Relaxed point defects in TaAg3SeTe3 (Pmn21)

Each is one defect in a periodic cell, named by the atoms that it adds and removes. Nearby atoms may have rearranged, and its site needn't be the most stable one. Unless it was free, the lattice is the bulk crystal's, which may come from another functional.

One interstitial H atom (Ag18HSe6Ta6Te18, charge +1), loosely relaxed in r2SCAN:
49
Lattice="0 7.7058 -7.3216 8.7465 0 -7.3216 -8.7465 -7.7058 -7.3216" pbc="T T T"
Se 0.081 -1.347 -19.515
H 1.209 1.753 -18.655
Ag -1.352 0.383 -17.995
Se 4.412 1.352 -15.835
Te -0.049 -6.624 -15.561
Te -0.04 1.105 -15.633
Te -2.207 -2.568 -15.459
Te 2.105 -2.531 -15.509
Te 6.575 5.149 -15.477
Ag -4.438 -1.018 -14.681
Ag 2.237 2.486 -14.729
Ag -2.288 -5.272 -14.638
Ta -0.053 -1.324 -14.617
Ag -2.256 2.464 -14.581
Se -0.029 -1.291 -12.214
Te 2.267 2.614 -11.954
Te -2.28 -5.003 -11.877
Te 2.423 -4.941 -11.94
Te -4.374 -1.075 -11.892
Te 4.422 -1.07 -11.887
Te 4.418 6.643 -11.874
Te -2.17 2.615 -11.811
Te 6.521 2.632 -11.812
Ag 0.135 1.102 -11.009
Ag 2.14 5.253 -10.989
Ta -4.363 -6.315 -10.924
Ag -6.595 -2.501 -10.939
Ag -2.089 -2.366 -10.88
Ag 2.093 -2.254 -10.917
Ta -4.233 1.328 -10.895
Ta 4.374 1.382 -10.945
Ag 6.691 5.298 -10.897
Se 4.317 1.407 -8.552
Se -4.385 -6.295 -8.521
Te 2.159 -2.526 -8.182
Te -0.042 1.105 -8.248
Te 2.122 5.148 -8.222
Te -2.152 -2.569 -8.134
Ag -6.576 -5.226 -7.387
Ta 0 -1.33 -7.265
Ag -4.394 -1.076 -7.339
Ag 4.381 -0.997 -7.339
Ag 2.192 2.491 -7.309
Ta -0.012 6.348 -7.268
Ag -2.252 2.491 -7.244
Se 0.031 -1.297 -4.865
Te 2.23 2.57 -4.554
Ag -0.008 1.121 -3.697
Ag -2.05 -2.391 -3.587

One interstitial H atom (Ag18HSe6Ta6Te18, charge -1), relaxed in r2SCAN:
49
Lattice="0 7.7058 -7.3216 8.7465 0 -7.3216 -8.7465 -7.7058 -7.3216" pbc="T T T"
Se -0.094 -1.417 -19.545
Ag 0.118 1.03 -18.484
Se 4.384 1.441 -15.945
Te 0.019 1.036 -15.744
Te 0.021 -6.639 -15.597
Te -2.339 -2.709 -15.466
Te 1.975 -2.324 -15.502
Te 6.529 5.147 -15.547
Ag -2.113 2.516 -14.789
Ag 2.173 2.386 -14.664
Ag -2.277 -5.43 -14.617
Ta -0.365 -1.339 -14.441
Ag -3.257 -0.229 -14.212
H -1.408 -0.101 -13.658
Se 0.115 -1.658 -12.066
Te 2.341 -5.206 -12.01
Te -2.133 2.522 -11.955
Te -2.22 -5.206 -11.855
Te -4.45 -1.153 -11.871
Te 4.405 -1.11 -11.945
Te 2.205 2.513 -11.892
Te 6.501 2.557 -11.879
Te 4.293 6.592 -11.802
Ag 0.009 0.848 -11.158
Ag -2.153 -2.496 -10.995
Ta -4.282 1.32 -11.017
Ta 4.358 1.316 -10.966
Ta -4.406 -6.337 -10.935
Ag 2.306 -2.648 -10.917
Ag -6.752 -2.475 -10.908
Ag 2.03 5.156 -10.903
Ag 6.563 5.212 -10.909
Se -4.443 -6.189 -8.551
Se 4.314 1.304 -8.572
Te -0.033 1.058 -8.338
Te 2.117 -2.602 -8.162
Te -2.205 -2.494 -8.201
Te 2.12 5.143 -8.136
Ag -6.603 -4.97 -7.453
Ag -4.477 -0.992 -7.429
Ta -0.026 -1.347 -7.29
Ag 4.328 -1.084 -7.264
Ag 2.18 2.43 -7.349
Ag -2.237 2.471 -7.338
Ta -0.043 6.32 -7.303
Se -0.014 -1.341 -4.885
Te 2.224 2.6 -4.588
Ag -2.111 -2.531 -3.673
Ag 0.011 1.089 -3.736

One interstitial H atom (Ag18HSe6Ta6Te18, atomic moments summing to 0.7 μB), loosely relaxed in r2SCAN:
49
Lattice="0 7.7058 -7.3216 8.7465 0 -7.3216 -8.7465 -7.7058 -7.3216" pbc="T T T"
Se 0.115 -1.48 -19.521
H 0.931 1.704 -18.706
Ag -0.688 0.667 -18.197
Se 4.428 1.358 -15.756
Te 0.005 -6.67 -15.56
Te -2.15 -2.595 -15.476
Te 2.159 -2.611 -15.481
Te -0.015 1.048 -15.542
Te 6.616 5.112 -15.501
Ag -2.246 -5.295 -14.673
Ag -4.404 -1.076 -14.698
Ag 2.253 2.459 -14.688
Ta 0.006 -1.396 -14.58
Ag -2.249 2.454 -14.574
Se 0.035 -1.359 -12.183
Te -2.277 -5.055 -11.903
Te 2.393 -5.094 -11.871
Te -4.345 -1.159 -11.932
Te 4.433 -1.118 -11.885
Te 2.282 2.527 -11.913
Te 4.429 6.578 -11.901
Te -2.194 2.561 -11.827
Te 6.546 2.596 -11.802
Ag 2.151 -2.422 -10.951
Ag 0.032 1.098 -11.033
Ag 2.167 5.183 -11.01
Ta -4.334 -6.393 -10.927
Ag -6.517 -2.56 -10.916
Ag -2.077 -2.401 -10.908
Ta 4.409 1.328 -10.934
Ag 6.71 5.312 -10.91
Ta -4.287 1.244 -10.838
Se -4.349 -6.352 -8.528
Se 4.352 1.359 -8.537
Te -2.121 -2.597 -8.156
Te 2.172 -2.572 -8.196
Te -0.002 1.051 -8.248
Te 2.145 5.092 -8.241
Ag -4.36 -1.088 -7.351
Ag 4.397 -1.06 -7.363
Ag -6.518 -5.296 -7.308
Ta 0.025 -1.376 -7.262
Ag 2.219 2.443 -7.295
Ta 0.023 6.297 -7.281
Ag -2.202 2.457 -7.238
Se 0.045 -1.36 -4.859
Te 2.264 2.503 -4.534
Ag 0.002 1.062 -3.706
Ag -2.056 -2.491 -3.633
